Relaxed crystal structures

MgSe (P63/mmc), relaxed in r2SCAN:
{"group": "P6_3/mmc", "cell": {"a": 4.497, "c": 5.588}, "sites": [["Mg", "2c", "1/3", "2/3", 0.25], ["Se", "2d", "1/3", "2/3", 0.75]]}

MgSe (Pm-3n), relaxed in r2SCAN:
{"group": "Pm-3n", "cell": {"a": 7.29}, "sites": [["Mg", "6c", 0.25, 0, 0.5], ["Se", "6d", 0.25, 0.5, 0]]}

MgSe (Pa-3), relaxed in r2SCAN:
{"group": "Pa-3", "cell": {"a": 7.288}, "sites": [["Mg", "8c", 0.6577, 0.6577, 0.6577], ["Se", "8c", 0.1428, 0.1428, 0.1428]]}

MgSe (P63/mmc), relaxed in r2SCAN:
{"group": "P6_3/mmc", "cell": {"a": 3.861, "c": 25.299}, "sites": [["Mg", "4e", 0, 0, 0.1867], ["Mg", "4f", "1/3", "2/3", 0.5623], ["Se", "2a", 0, 0, 0], ["Se", "4f", "1/3", "2/3", 0.1247], ["Se", "2d", "1/3", "2/3", 0.75]]}
